Relaxed structures: F-43m ZnTe(110) on Pca21 ZrO2(110)

4 cells of ZnTe(110) on 3 of ZrO2(110), with [1-10] along [1-11]; the film is strained by +4.0% and +2.4% in the plane and −1.8% along its normal. The learned potential PET-MAD placed the film on the substrate, for up to three pairs of terminations. DFT then relaxed up to 6 Å on each side of the interface, with the rest of the substrate held and the rest of the film rigid, and the same atoms of each slab alone.

The interface (120 O, 36 Te, 36 Zn and 60 Zr atoms), relaxed in r2SCAN+rVV10:
252
Lattice="5.0854 7.3101 0 -10.1708 7.3101 0 0 0 50.4" pbc="T T F"
O -3.87 3.359 7.284
O 1.215 3.359 7.284
O -6.729 7.774 7.317
O -1.644 7.774 7.317
O 3.441 7.774 7.317
O -3.87 10.669 7.284
O -1.233 3.262 7.492
O -6.319 10.572 7.492
O -1.233 10.572 7.492
Zr -5.048 4.946 7.733
Zr 0.037 4.946 7.733
Zr -5.048 12.256 7.733
Zr -0.067 1.582 7.765
O -9.315 6.869 7.826
O -4.23 6.869 7.826
O 0.856 6.869 7.826
Zr -5.152 8.892 7.765
Zr -0.067 8.892 7.765
O -6.859 5.369 8.646
O -1.773 5.369 8.646
O 3.312 5.369 8.646
Zr -2.532 3.383 9.069
Zr -7.601 7.21 9.082
Zr -2.515 7.21 9.082
Zr 2.57 7.21 9.082
Zr -7.617 10.693 9.069
Zr -2.532 10.693 9.069
O -8.891 9.002 9.394
O -3.805 9.002 9.394
O 1.28 9.002 9.394
O -1.24 1.618 9.514
O -4.314 4.556 9.506
O 0.772 4.556 9.506
O -6.326 8.928 9.514
O -1.24 8.928 9.514
O -4.314 11.866 9.506
O -1.823 3.972 10.936
O -8.907 6.861 10.887
O -3.821 6.861 10.887
O 1.264 6.861 10.887
O -6.909 11.282 10.936
O -1.823 11.282 10.936
O -6.36 6.755 11.05
O -1.275 6.755 11.05
O 3.811 6.755 11.05
Zr 0.03 1.262 11.201
Zr -5.055 8.573 11.201
Zr 0.03 8.573 11.201
Zr -5.103 5.088 11.345
Zr -0.018 5.088 11.345
Zr -5.103 12.398 11.345
O 0.712 3.098 11.801
O -4.373 10.408 11.801
O 0.712 10.408 11.801
O -1.833 1.59 12.253
O -6.919 8.9 12.253
O -1.833 8.9 12.253
Zr -7.62 6.93 12.765
Zr -2.534 6.93 12.765
Zr 2.551 6.93 12.765
Zr -2.534 3.395 12.89
Zr -7.62 10.706 12.89
Zr -2.534 10.706 12.89
O -3.814 5.247 13.016
O 1.272 5.247 13.016
O -3.814 12.557 13.016
O -6.357 5.114 13.144
O -1.271 5.114 13.144
O -9.462 8.007 13.111
O -4.376 8.007 13.111
O 0.709 8.007 13.111
O -6.357 12.424 13.144
O -3.814 3.077 14.561
O 1.272 3.077 14.561
O -6.919 7.495 14.594
O -1.833 7.495 14.594
O 3.252 7.494 14.594
O -3.814 10.387 14.561
O -1.271 2.944 14.689
O -6.357 10.254 14.689
O -1.271 10.254 14.689
Zr -5.077 4.796 14.815
Zr 0.008 4.796 14.815
Zr -5.077 12.106 14.815
Zr 0.008 1.261 14.94
Zr -5.077 8.571 14.94
Zr 0.008 8.571 14.94
O -4.376 6.601 15.453
O 0.709 6.601 15.453
O -4.376 13.911 15.453
O -6.919 5.098 15.905
O -1.834 5.098 15.905
O 3.252 5.098 15.905
Zr -2.534 3.129 16.417
Zr -7.62 10.439 16.417
Zr -2.535 10.439 16.417
Zr -7.62 6.904 16.542
Zr -2.534 6.904 16.542
Zr 2.551 6.904 16.542
O -8.899 8.756 16.668
O -3.814 8.756 16.668
O 1.272 8.756 16.668
O -1.271 1.312 16.796
O -4.376 4.205 16.763
O 0.709 4.205 16.763
O -6.357 8.623 16.796
O -1.271 8.623 16.796
O -4.376 11.515 16.763
O -1.833 3.693 18.246
O -8.899 6.585 18.213
O -3.814 6.585 18.213
O 1.272 6.585 18.213
O -6.919 11.003 18.246
O -1.833 11.003 18.246
O -6.357 6.452 18.341
O -1.271 6.452 18.341
O 3.814 6.452 18.341
Zr 0.008 0.994 18.468
Zr -5.077 8.304 18.468
Zr 0.008 8.304 18.468
Zr -5.077 4.769 18.593
Zr 0.008 4.769 18.593
Zr -5.077 12.079 18.593
O 0.709 2.799 19.105
O -4.376 10.109 19.105
O 0.709 10.109 19.105
O -6.918 8.593 19.533
O 3.233 8.591 19.541
O -1.794 8.621 19.601
Zr -7.639 6.608 20.02
Zr -2.538 6.618 20.052
Zr 2.521 6.653 20.063
Zr -2.533 3.126 20.15
Zr -7.587 10.414 20.159
Zr -2.562 10.396 20.206
O 1.294 4.939 20.284
O -3.833 4.964 20.317
O -3.82 12.279 20.27
O -1.274 4.825 20.43
O -9.448 7.691 20.398
O -4.316 7.801 20.428
O -6.371 4.754 20.522
O 0.718 7.72 20.468
O -6.354 12.164 20.469
O -1.24 2.638 21.837
O 1.331 2.717 21.79
O -6.87 7.181 21.83
O -3.812 2.813 21.867
O -1.812 7.065 21.888
O 3.406 7.14 21.916
O -6.337 10.016 21.945
O -3.815 10.297 21.917
Zr 0.075 1 22.222
Zr -5.117 4.447 22.236
Zr 0.081 4.475 22.155
O -1.286 9.911 22.227
Zr -5.148 11.893 22.169
Zr -5.027 8.381 22.286
Zr -0.07 8.155 22.381
O -4.478 6.313 22.694
O 0.914 6.261 22.702
O -4.248 13.591 22.771
O -1.643 4.736 23.331
O 3.325 4.822 23.403
Zr -2.516 2.813 23.503
O -1.729 12.148 23.501
Zr -2.681 6.449 23.738
Zr -7.475 6.784 23.66
Zr 2.6 6.778 23.737
O -3.527 8.444 23.667
Zr -7.67 10.191 23.665
Zr -2.693 10.254 23.814
O 0.781 3.82 23.914
O -8.814 8.394 23.85
O 1.362 8.454 23.859
O -6.302 8.377 24.028
O -1.208 1.259 24.066
O -4.015 4.075 24.131
O -1.086 7.6 24.257
O -4.428 11.143 24.281
Zn 0.224 1.249 25.549
Zn -5.206 11.297 26.04
Zn -4.14 4.091 26.124
Zn -1.079 7.631 26.208
Te 4.014 6.41 26.36
Te -1.331 10.224 26.448
Te -3.613 6.593 26.502
Te -8.124 10.008 26.681
Te -2.347 2.922 27.966
Zn 0.223 3.893 28.142
Te -7.495 6.556 28.136
Te 0.236 6.574 28.195
Zn 2.696 7.572 28.37
Te -4.792 10.218 28.38
Zn -5.1 7.537 28.491
Zn -2.378 11.314 28.639
Zn -3.546 3.838 30.271
Zn -8.682 7.519 30.295
Zn -1.099 7.493 30.338
Te 1.402 2.925 30.378
Te -3.593 6.541 30.419
Te 4.03 6.596 30.411
Zn -6.282 11.211 30.375
Te -0.953 10.174 30.479
Te -2.347 2.925 32.477
Zn 0.166 3.875 32.478
Te -7.432 6.58 32.477
Te 0.196 6.58 32.477
Zn -4.919 7.53 32.478
Zn 2.709 7.53 32.478
Te -4.889 10.235 32.477
Zn -2.377 11.185 32.478
Te 1.468 2.925 34.59
Zn -3.648 3.875 34.591
Te -3.618 6.58 34.59
Te 4.01 6.58 34.59
Zn -8.733 7.53 34.591
Zn -1.105 7.53 34.591
Te -1.075 10.235 34.59
Zn -6.191 11.185 34.591
Te -2.347 2.925 36.703
Zn 0.166 3.875 36.703
Te -7.432 6.58 36.703
Te 0.196 6.58 36.703
Zn -4.919 7.53 36.703
Zn 2.709 7.53 36.703
Te -4.889 10.235 36.703
Zn -2.377 11.185 36.703
Te 1.457 2.933 38.823
Zn -3.656 3.882 38.793
Te -3.628 6.588 38.823
Te 4 6.588 38.823
Zn -8.741 7.537 38.793
Zn -1.113 7.537 38.793
Te -1.085 10.243 38.823
Zn -6.198 11.193 38.793
Te -2.342 2.926 40.913
Te -7.428 6.581 40.913
Te 0.201 6.581 40.913
Te -4.885 10.236 40.913
Zn 0.165 3.881 40.976
Zn -4.92 7.536 40.976
Zn 2.708 7.536 40.976
Zn -2.377 11.191 40.976
Zn -4.03 4.163 42.466
Zn -9.115 7.818 42.466
Zn -1.487 7.818 42.466
Zn -6.572 11.473 42.466
Te 1.357 3.015 43.16
Te -3.728 6.67 43.16
Te 3.9 6.67 43.16
Te -1.186 10.325 43.16

The strained slab of F-43m ZnTe(110) alone (36 Te and 36 Zn atoms), relaxed in r2SCAN+rVV10:
72
Lattice="5.0854 7.3101 0 -10.1708 7.3101 0 0 0 30.24" pbc="T T F"
Te -3.735 6.655 6.55
Te 1.351 2.999 6.551
Te 3.891 6.655 6.551
Te -1.192 10.311 6.551
Zn -4.04 4.152 7.245
Zn -9.128 7.807 7.247
Zn -1.496 7.807 7.247
Zn -6.579 11.46 7.243
Zn 0.157 3.869 8.735
Zn -4.928 7.525 8.734
Zn 2.7 7.525 8.734
Zn -2.385 11.181 8.735
Te -2.351 2.917 8.801
Te -7.435 6.571 8.798
Te 0.193 6.569 8.801
Te -4.891 10.225 8.799
Te 1.448 2.923 10.888
Zn -3.667 3.873 10.918
Te -3.638 6.579 10.888
Te 3.989 6.579 10.888
Zn -8.752 7.527 10.916
Zn -1.124 7.527 10.917
Te -1.097 10.233 10.888
Zn -6.208 11.182 10.916
Te -2.356 2.914 13.007
Zn 0.157 3.864 13.008
Te -7.441 6.569 13.007
Te 0.187 6.569 13.007
Zn -4.928 7.519 13.008
Zn 2.7 7.519 13.008
Te -4.898 10.224 13.007
Zn -2.386 11.174 13.008
Te 1.459 2.914 15.12
Zn -3.657 3.864 15.121
Te -3.627 6.569 15.12
Te 4.001 6.569 15.12
Zn -8.742 7.519 15.121
Zn -1.114 7.519 15.121
Te -1.084 10.224 15.12
Zn -6.2 11.174 15.121
Te -2.356 2.914 17.233
Zn 0.157 3.864 17.233
Te -7.441 6.569 17.233
Te 0.187 6.569 17.233
Zn -4.928 7.519 17.233
Zn 2.7 7.519 17.233
Te -4.898 10.224 17.233
Zn -2.386 11.174 17.233
Zn -3.665 3.871 19.323
Zn -8.75 7.526 19.323
Zn -1.122 7.526 19.323
Zn -6.207 11.181 19.323
Te 1.448 2.922 19.353
Te -3.637 6.577 19.353
Te 3.991 6.577 19.353
Te -1.094 10.232 19.353
Te -2.351 2.915 21.443
Te -7.436 6.57 21.443
Te 0.192 6.57 21.443
Te -4.894 10.225 21.443
Zn 0.156 3.87 21.506
Zn -4.929 7.525 21.506
Zn 2.699 7.525 21.506
Zn -2.386 11.18 21.506
Zn -4.039 4.152 22.996
Zn -9.124 7.807 22.996
Zn -1.496 7.807 22.996
Zn -6.582 11.462 22.996
Te 1.348 3.004 23.69
Te -3.737 6.659 23.69
Te 3.891 6.659 23.69
Te -1.195 10.314 23.69

The interface (120 O, 36 Te, 36 Zn and 60 Zr atoms), relaxed in r2SCAN+rVV10:
252
Lattice="5.0854 7.3101 0 -10.1708 7.3101 0 0 0 50.4" pbc="T T F"
O -7.349 5.507 6.671
O -2.263 5.507 6.671
O 2.822 5.507 6.671
Zr -2.732 3.627 7.438
Zr 2.353 3.627 7.438
Zr -2.732 10.938 7.438
O -1.233 1.583 7.541
O -6.318 8.893 7.541
O -1.233 8.893 7.541
Zr -7.548 7.285 7.603
Zr -2.463 7.285 7.603
Zr 2.623 7.285 7.603
O -8.799 8.977 7.559
O -3.714 8.977 7.559
O 1.371 8.977 7.559
O -4.513 4.38 7.702
O 0.573 4.38 7.702
O -4.513 11.69 7.702
O -1.921 4.057 9.142
O -8.927 6.842 9.059
O -3.842 6.842 9.059
O 1.244 6.842 9.059
O -7.006 11.367 9.142
O -1.921 11.367 9.142
Zr 0.017 1.344 9.177
O -6.351 6.774 9.235
O -1.265 6.774 9.235
O 3.82 6.774 9.235
Zr -5.069 8.654 9.177
Zr 0.017 8.654 9.177
Zr -5.078 5.056 9.497
Zr 0.008 5.056 9.497
Zr -5.078 12.366 9.497
O 0.665 3.089 10.021
O -4.421 10.399 10.021
O 0.665 10.399 10.021
O -1.873 1.618 10.386
O -6.958 8.928 10.386
O -1.873 8.928 10.386
Zr -7.651 6.98 10.974
Zr -2.566 6.98 10.974
Zr 2.52 6.98 10.974
Zr -2.551 3.383 11.103
Zr -7.636 10.694 11.103
Zr -2.551 10.694 11.103
O -3.811 5.254 11.211
O 1.275 5.254 11.211
O -3.811 12.564 11.211
O -6.359 5.104 11.326
O -1.274 5.104 11.326
O -9.469 8.011 11.28
O -4.384 8.011 11.28
O 0.701 8.011 11.28
O -6.359 12.414 11.326
O -3.814 3.077 12.742
O 1.272 3.077 12.742
O -3.814 10.387 12.742
O -6.919 7.495 12.775
O -1.833 7.495 12.775
O 3.252 7.494 12.775
O -1.271 2.944 12.87
O -6.357 10.254 12.87
O -1.271 10.254 12.87
Zr -5.077 4.796 12.997
Zr 0.008 4.796 12.997
Zr -5.077 12.106 12.997
Zr 0.008 1.261 13.122
Zr -5.077 8.571 13.122
Zr 0.008 8.571 13.122
O -4.376 6.601 13.634
O 0.709 6.601 13.634
O -4.376 13.911 13.634
O -6.919 5.098 14.086
O -1.834 5.098 14.086
O 3.252 5.098 14.086
Zr -2.534 3.129 14.598
Zr -7.62 10.439 14.598
Zr -2.535 10.439 14.598
Zr -7.62 6.904 14.723
Zr -2.534 6.904 14.723
Zr 2.551 6.904 14.723
O -8.899 8.756 14.849
O -3.814 8.756 14.849
O 1.272 8.756 14.849
O -4.376 4.205 14.944
O 0.709 4.205 14.944
O -4.376 11.515 14.944
O -1.271 1.312 14.977
O -6.357 8.623 14.977
O -1.271 8.623 14.977
O -1.833 3.693 16.427
O -8.899 6.585 16.394
O -3.814 6.585 16.394
O 1.272 6.585 16.394
O -6.919 11.003 16.427
O -1.833 11.003 16.427
O -6.357 6.452 16.522
O -1.271 6.452 16.522
O 3.814 6.452 16.522
Zr 0.008 0.994 16.649
Zr -5.077 8.304 16.649
Zr 0.008 8.304 16.649
Zr -5.077 4.769 16.774
Zr 0.008 4.769 16.774
Zr -5.077 12.079 16.774
O 0.709 2.799 17.286
O -4.376 10.109 17.286
O 0.709 10.109 17.286
O -6.919 8.607 17.738
O -1.833 8.607 17.738
O 3.252 8.607 17.738
Zr -7.62 6.637 18.25
Zr -2.534 6.637 18.25
Zr 2.551 6.637 18.25
Zr -2.534 3.102 18.375
Zr -7.62 10.412 18.375
Zr -2.534 10.412 18.375
O -3.814 4.954 18.501
O 1.271 4.954 18.501
O -3.814 12.264 18.501
O -6.357 4.821 18.629
O -1.271 4.821 18.629
O -9.462 7.713 18.596
O -4.376 7.713 18.596
O 0.709 7.713 18.596
O -6.357 12.131 18.629
O -3.8 2.755 20.004
O 1.257 2.768 20.049
O -3.824 10.107 20.018
O -6.931 7.146 20.092
O -1.842 7.185 20.099
O 3.255 7.188 20.061
Zr -5.03 4.488 20.246
O -6.371 9.942 20.158
O -1.272 10.013 20.151
O -1.264 2.714 20.279
Zr 0.062 4.487 20.293
Zr -5.112 11.812 20.273
Zr -0.024 0.917 20.435
Zr -5.128 8.25 20.386
Zr -0.011 8.287 20.399
O -4.337 6.309 20.883
O 0.684 6.322 20.916
O -4.366 13.594 20.94
O 3.219 4.789 21.322
O -6.671 4.834 21.616
O -1.592 4.903 21.764
Zr -2.585 10.166 21.898
Zr -2.49 2.797 22.004
Zr -7.605 10.16 21.953
O -4.216 3.965 22.141
Zr 2.46 6.494 22.139
Zr -2.622 6.731 22.118
O -3.872 8.477 22.144
Zr -7.664 6.598 22.156
O -8.937 8.458 22.236
O -1.302 8.47 22.25
O 1.239 8.488 22.164
O -4.444 11.158 22.192
O 0.832 4 22.293
O 3.727 8.195 22.279
O -6.385 8.301 22.261
Zr -5.439 4.491 23.648
Zr -0.461 4.835 23.631
O -1.567 3.169 23.701
O -3.977 6.304 23.685
O 1.099 6.387 23.73
O -6.809 10.61 23.694
O -2.104 10.791 23.688
O -3.885 13.399 23.68
Zr -0.08 0.346 23.831
O 3.774 6.01 23.767
Zr -5.149 7.935 23.845
O -6.466 6.326 23.912
O -1.414 6.604 23.87
Zr 0.031 8.171 23.857
Zr -5.107 11.622 24.002
O 0.317 10.067 24.45
O -4.468 9.606 24.761
O -0.168 1.143 25.521
Te -1.304 4.496 26.671
Te 1.223 8.085 26.739
Te -6.78 8.305 26.673
Zn -4.351 9.443 26.744
Zn -1.321 1.832 26.816
Te -4.147 12.064 26.886
Zn -6.918 5.833 27.276
Zn 0.895 5.631 27.384
Te -2.756 8.274 28.609
Te -5.198 4.536 28.73
Zn -2.701 5.596 28.692
Zn -0.209 9.121 28.696
Zn -7.879 9.089 28.949
Te -0.205 0.931 29.025
Te 2.449 4.46 29.027
Zn -5.331 12.922 29.049
Te -1.498 4.618 30.904
Zn -6.503 5.478 30.922
Te 1.039 8.24 30.921
Zn -3.955 9.122 30.874
Zn -1.552 1.919 31.025
Zn 1.018 5.535 31.004
Te -6.471 8.171 30.976
Te -3.925 11.833 30.997
Te -0.172 0.906 33.063
Te -5.257 4.561 33.063
Te 2.371 4.561 33.063
Zn -2.745 5.51 33.064
Te -2.715 8.216 33.063
Zn -7.83 9.165 33.064
Zn -0.202 9.165 33.064
Zn -5.287 12.82 33.064
Zn -1.473 1.855 35.177
Te -1.443 4.561 35.176
Zn -6.559 5.51 35.177
Zn 1.069 5.51 35.177
Te -6.529 8.216 35.176
Te 1.099 8.216 35.176
Zn -4.016 9.165 35.177
Te -3.986 11.871 35.176
Te -0.172 0.906 37.289
Te -5.257 4.561 37.289
Te 2.371 4.561 37.289
Zn -2.745 5.51 37.29
Te -2.715 8.216 37.289
Zn -7.83 9.165 37.29
Zn -0.202 9.165 37.29
Zn -5.287 12.82 37.29
Zn -1.481 1.863 39.38
Te -1.453 4.569 39.41
Zn -6.566 5.518 39.38
Zn 1.062 5.518 39.38
Te -6.539 8.224 39.41
Te 1.089 8.224 39.41
Zn -4.024 9.173 39.38
Te -3.996 11.879 39.41
Te -0.167 0.907 41.5
Te -5.253 4.562 41.5
Te 2.375 4.562 41.5
Te -2.71 8.217 41.5
Zn -2.745 5.516 41.562
Zn -7.831 9.171 41.562
Zn -0.203 9.171 41.562
Zn -5.288 12.826 41.562
Zn -1.855 2.144 43.053
Zn -6.94 5.799 43.053
Zn 0.688 5.799 43.053
Zn -4.398 9.454 43.053
Te -1.554 4.651 43.747
Te -6.639 8.306 43.747
Te 0.989 8.306 43.747
Te -4.096 11.961 43.747
